Relaxed structures: Fm-3m Pt(100) on C2/c Y2GeO5(20-1)

17 cells of Pt(100) on 2 of Y2GeO5(20-1), with [051] along [112]; the film is strained by −2.0% and −4.6% in the plane and +4.7% along its normal. The learned potential PET-MAD placed the film on the substrate, for up to three pairs of terminations. DFT then relaxed up to 6 Å on each side of the interface, with the rest of the substrate held and the rest of the film rigid, and the same atoms of each slab alone.

The interface (Ge20O100Pt102Y40), relaxed in r2SCAN+rVV10:
262
Lattice="3.4019 9.0443 0 -13.6074 0 0 0 0 43.2" pbc="T T F"
O -6.503 5.425 6.875
O 0.301 5.425 6.875
O -7.131 1.491 7.598
O -0.327 1.491 7.598
Y -11.846 0.901 7.969
Y -5.043 0.901 7.969
O -11.832 3.167 8.012
O -5.029 3.167 8.012
O -7.276 7.994 7.966
O -0.472 7.994 7.966
Y -7.147 3.691 8.125
Y -0.344 3.691 8.125
Ge -6.146 6.602 8.066
Ge 0.658 6.602 8.066
O -9.282 4.53 8.429
O -2.478 4.53 8.429
O -4.568 7.182 8.642
O 2.235 7.182 8.642
O -10.018 1.698 9.009
O -3.215 1.698 9.009
Ge -10.463 3.412 9.066
Ge -3.66 3.412 9.066
Y -9.028 6.673 9.121
Y -2.224 6.673 9.121
Y -8.188 0.47 9.187
Y -1.384 0.47 9.187
O -6.828 5.78 9.529
O -0.024 5.78 9.529
O -9.391 8.91 9.582
O -2.587 8.91 9.582
O -7.651 2.582 10.096
O -0.847 2.582 10.096
O -11.058 3.972 10.606
O -4.254 3.972 10.606
O -9.556 6.583 11.165
O -2.752 6.583 11.165
Y -5.127 5.991 11.327
Y 1.677 5.991 11.327
O -4.803 8.642 11.461
O 2.001 8.642 11.461
Ge -7.431 2.994 11.757
Ge -0.627 2.994 11.757
Y -9.342 8.83 11.794
Y -2.539 8.83 11.794
O -10.734 0.806 11.961
O -3.93 0.806 11.961
O -6.724 4.545 12.134
O 0.079 4.545 12.134
O -6.792 7.137 12.413
O 0.011 7.137 12.413
O -6.314 1.869 12.471
O 0.49 1.869 12.471
Y -11.097 2.922 12.63
Y -4.293 2.922 12.63
Ge -6.157 8.757 12.621
Ge 0.647 8.757 12.621
O -8.838 3.102 12.827
O -2.034 3.102 12.827
Y -8.556 5.701 12.95
Y -1.752 5.701 12.95
O -10.876 5.162 13.169
O -4.072 5.162 13.169
O -9.151 7.795 13.753
O -2.347 7.795 13.753
O -9.151 0.207 14.232
O -2.347 0.207 14.232
O -10.876 2.84 14.816
O -4.072 2.84 14.816
Y -8.556 2.301 15.035
Y -1.752 2.301 15.035
O -8.838 4.899 15.158
O -2.034 4.899 15.158
Y -11.097 5.08 15.355
Y -4.293 5.08 15.355
Ge -9.558 8.29 15.364
Ge -2.755 8.29 15.364
O -6.314 6.133 15.515
O 0.49 6.133 15.515
O -6.792 0.865 15.572
O 0.011 0.865 15.572
O -6.815 3.41 16.046
O -0.012 3.41 16.046
O -10.695 7.186 16.103
O -3.892 7.186 16.103
Ge -7.451 5.029 16.254
Ge -0.647 5.029 16.254
Y -5.913 8.239 16.263
Y 0.891 8.239 16.263
O -8.171 8.419 16.46
O -1.368 8.419 16.46
Y -11.855 1.973 16.582
Y -5.051 1.973 16.582
O -9.535 1.435 16.802
O -2.731 1.435 16.802
O -11.26 4.068 17.386
O -4.457 4.068 17.386
O -7.859 5.524 17.864
O -1.055 5.524 17.864
O -6.133 8.157 18.449
O 0.67 8.157 18.449
Y -8.453 7.618 18.668
Y -1.649 7.618 18.668
O -11.573 1.172 18.791
O -4.769 1.172 18.791
Y -9.315 1.353 18.988
Y -2.511 1.353 18.988
Ge -10.853 4.562 18.997
Ge -4.049 4.562 18.997
O -7.293 2.406 19.147
O -0.49 2.406 19.147
O -10.213 6.174 19.222
O -3.413 6.182 19.189
O -10.24 8.738 19.564
O -2.916 3.459 19.737
O -3.366 8.737 19.74
O -9.725 3.465 19.758
Ge -12.978 1.282 19.86
Ge -6.143 1.322 19.903
Y -7.682 4.509 19.892
Y -0.899 4.502 19.875
O -5.421 4.709 20.103
O 1.35 4.689 20.057
Y 1.64 7.301 20.205
Y -5.144 7.286 20.25
O -7.461 6.748 20.46
O -0.726 6.754 20.459
O -9.28 0.278 20.928
O -2.313 0.34 21.041
O -12.642 1.773 21.48
O -5.691 1.865 21.481
O -0.598 4.411 22.062
O -7.425 4.468 22.065
Y -11.949 3.889 22.227
Y -5.072 3.985 22.323
O 1.305 6.41 22.361
Ge -9.579 0.829 22.544
O -5.393 6.365 22.545
O -9.733 7.779 22.495
Y -7.677 6.642 22.61
Y -1.079 6.611 22.588
Ge -2.775 0.772 22.661
O -10.355 2.4 22.764
O -3.454 2.391 22.832
O -2.992 7.768 22.926
O -10.049 5.091 23.027
O -3.055 5.163 23.04
O -8.051 1.301 23.202
Ge -10.815 6.647 23.243
O -7.315 8.751 23.223
O -0.539 8.697 23.276
Y -12.685 0.758 23.483
Y -5.931 0.836 23.488
Y -8.525 3.45 23.649
O -1.34 1.032 23.687
Y -1.651 3.416 23.687
Ge -4.053 6.6 23.777
O 0.622 2.938 23.958
O -6.237 3.095 24.019
O -4.955 8.093 24.672
O 2.364 7.335 24.792
Pt 0.993 2.755 25.93
Pt -6.503 3.747 25.923
Pt -4.407 5.359 25.894
Pt -8.293 5.74 25.918
Pt -1.269 1.102 26.015
Pt -6.22 7.352 26.049
Pt -7.28 0.009 26.135
Pt -9.743 7.982 26.077
Pt -11.06 0.578 26.19
Pt -10.444 4.236 26.218
Pt -0.815 4.735 26.181
Pt 1.352 6.213 26.173
Pt -2.251 6.919 26.186
Pt -0.088 8.496 26.225
Pt -5.093 1.513 26.313
Pt -8.876 2.118 26.293
Pt -2.978 3.152 26.308
Pt -6.419 5.511 28.041
Pt -13.042 0.766 28.128
Pt -8.015 7.646 28.09
Pt -9.236 0.196 28.227
Pt -7.03 1.8 28.206
Pt -10.868 2.364 28.196
Pt -1.005 2.864 28.177
Pt -4.854 3.442 28.232
Pt -8.569 3.978 28.184
Pt 1.16 4.477 28.171
Pt -2.645 5.025 28.222
Pt -10.211 6.084 28.154
Pt -0.404 6.622 28.247
Pt -4.268 7.104 28.163
Pt 1.819 8.204 28.155
Pt -3.197 1.268 28.255
Pt -2.058 8.694 28.26
Pt -11.158 0.472 30.22
Pt -1.305 1.008 30.235
Pt -8.939 2.08 30.238
Pt 0.872 2.61 30.227
Pt -2.935 3.14 30.245
Pt -6.744 3.69 30.229
Pt -10.533 4.205 30.221
Pt -0.72 4.729 30.238
Pt -4.556 5.274 30.239
Pt -8.336 5.803 30.208
Pt 1.488 6.335 30.241
Pt -2.341 6.845 30.25
Pt -6.172 7.375 30.195
Pt -9.929 7.915 30.191
Pt -5.16 1.538 30.253
Pt -0.121 8.465 30.269
Pt -3.966 8.963 30.258
Pt -9.244 0.207 32.287
Pt -13.046 0.739 32.287
Pt -3.241 1.271 32.287
Pt -7.043 1.803 32.287
Pt -10.845 2.335 32.287
Pt -1.04 2.867 32.287
Pt -4.842 3.399 32.287
Pt -8.644 3.931 32.287
Pt 1.162 4.463 32.287
Pt -2.64 4.995 32.287
Pt -6.442 5.527 32.287
Pt -10.245 6.059 32.287
Pt -0.439 6.591 32.287
Pt -4.241 7.123 32.287
Pt -8.043 7.655 32.287
Pt 1.762 8.187 32.287
Pt -2.04 8.719 32.287
Pt -11.147 0.472 34.34
Pt -1.342 1.004 34.34
Pt -5.144 1.536 34.34
Pt -8.946 2.068 34.34
Pt 0.86 2.6 34.34
Pt -2.942 3.132 34.34
Pt -6.745 3.664 34.34
Pt -10.547 4.196 34.34
Pt -0.741 4.728 34.34
Pt -4.543 5.26 34.34
Pt -8.346 5.792 34.34
Pt 1.46 6.324 34.34
Pt -2.342 6.856 34.34
Pt -6.144 7.388 34.34
Pt -9.946 7.92 34.34
Pt -0.141 8.452 34.34
Pt -3.943 8.984 34.34
Pt -9.248 0.206 36.347
Pt -13.051 0.738 36.347
Pt -3.245 1.27 36.347
Pt -7.047 1.802 36.347
Pt -10.849 2.334 36.347
Pt -1.044 2.866 36.347
Pt -4.846 3.398 36.347
Pt -8.648 3.93 36.347
Pt 1.157 4.462 36.347
Pt -2.645 4.994 36.347
Pt -6.447 5.526 36.347
Pt -10.249 6.058 36.347
Pt -0.444 6.59 36.347
Pt -4.246 7.122 36.347
Pt -8.048 7.654 36.347
Pt 1.757 8.186 36.347
Pt -2.045 8.718 36.347

The strained slab of Fm-3m Pt(100) alone (Pt102), relaxed in r2SCAN+rVV10:
102
Lattice="3.4019 9.0443 0 -13.6074 0 0 0 0 24" pbc="T T F"
Pt -11.155 0.476 6.912
Pt -1.349 1.008 6.911
Pt -5.154 1.539 6.912
Pt -8.953 2.073 6.912
Pt 0.852 2.604 6.911
Pt -2.952 3.135 6.912
Pt -6.752 3.669 6.912
Pt -10.555 4.2 6.911
Pt -0.75 4.731 6.912
Pt -4.55 5.265 6.912
Pt -8.354 5.796 6.912
Pt 1.451 6.328 6.912
Pt -2.349 6.861 6.911
Pt -6.153 7.391 6.911
Pt -9.955 7.924 6.912
Pt -0.148 8.457 6.911
Pt -3.952 8.987 6.911
Pt -9.253 0.209 8.92
Pt -13.055 0.742 8.92
Pt -3.25 1.274 8.92
Pt -7.052 1.806 8.92
Pt -10.854 2.338 8.92
Pt -1.049 2.869 8.92
Pt -4.851 3.402 8.92
Pt -8.653 3.934 8.92
Pt 1.152 4.465 8.92
Pt -2.65 4.997 8.92
Pt -6.452 5.53 8.92
Pt -10.254 6.062 8.92
Pt -0.449 6.594 8.92
Pt -4.25 7.126 8.92
Pt -8.053 7.658 8.92
Pt 1.753 8.19 8.92
Pt -2.05 8.722 8.92
Pt -11.153 0.475 10.963
Pt -1.347 1.008 10.964
Pt -5.15 1.539 10.964
Pt -8.952 2.071 10.963
Pt 0.854 2.603 10.964
Pt -2.949 3.135 10.964
Pt -6.75 3.668 10.964
Pt -10.553 4.199 10.964
Pt -0.748 4.731 10.963
Pt -4.549 5.264 10.964
Pt -8.352 5.795 10.964
Pt 1.453 6.327 10.963
Pt -2.348 6.86 10.964
Pt -6.151 7.391 10.964
Pt -9.953 7.924 10.964
Pt -0.147 8.456 10.964
Pt -3.949 8.987 10.963
Pt -9.251 0.209 13.02
Pt -13.053 0.741 13.02
Pt -3.248 1.273 13.02
Pt -7.05 1.805 13.02
Pt -10.852 2.337 13.02
Pt -1.047 2.869 13.02
Pt -4.849 3.401 13.02
Pt -8.651 3.933 13.02
Pt 1.155 4.465 13.02
Pt -2.647 4.997 13.02
Pt -6.449 5.529 13.02
Pt -10.252 6.061 13.02
Pt -0.446 6.593 13.02
Pt -4.248 7.125 13.02
Pt -8.05 7.657 13.02
Pt 1.755 8.189 13.02
Pt -2.047 8.721 13.02
Pt -11.154 0.474 15.074
Pt -1.349 1.006 15.074
Pt -5.151 1.538 15.074
Pt -8.953 2.07 15.074
Pt 0.853 2.602 15.074
Pt -2.95 3.134 15.074
Pt -6.752 3.666 15.074
Pt -10.554 4.198 15.074
Pt -0.748 4.73 15.074
Pt -4.55 5.262 15.074
Pt -8.352 5.794 15.074
Pt 1.453 6.326 15.074
Pt -2.349 6.858 15.074
Pt -6.151 7.39 15.074
Pt -9.953 7.922 15.074
Pt -0.148 8.454 15.074
Pt -3.95 8.986 15.074
Pt -9.255 0.208 17.081
Pt -13.058 0.74 17.081
Pt -3.252 1.272 17.081
Pt -7.054 1.804 17.081
Pt -10.856 2.336 17.081
Pt -1.051 2.868 17.081
Pt -4.853 3.4 17.081
Pt -8.655 3.932 17.081
Pt 1.15 4.464 17.081
Pt -2.652 4.996 17.081
Pt -6.454 5.528 17.081
Pt -10.256 6.06 17.081
Pt -0.451 6.592 17.081
Pt -4.253 7.124 17.081
Pt -8.055 7.656 17.081
Pt 1.75 8.188 17.081
Pt -2.052 8.72 17.081
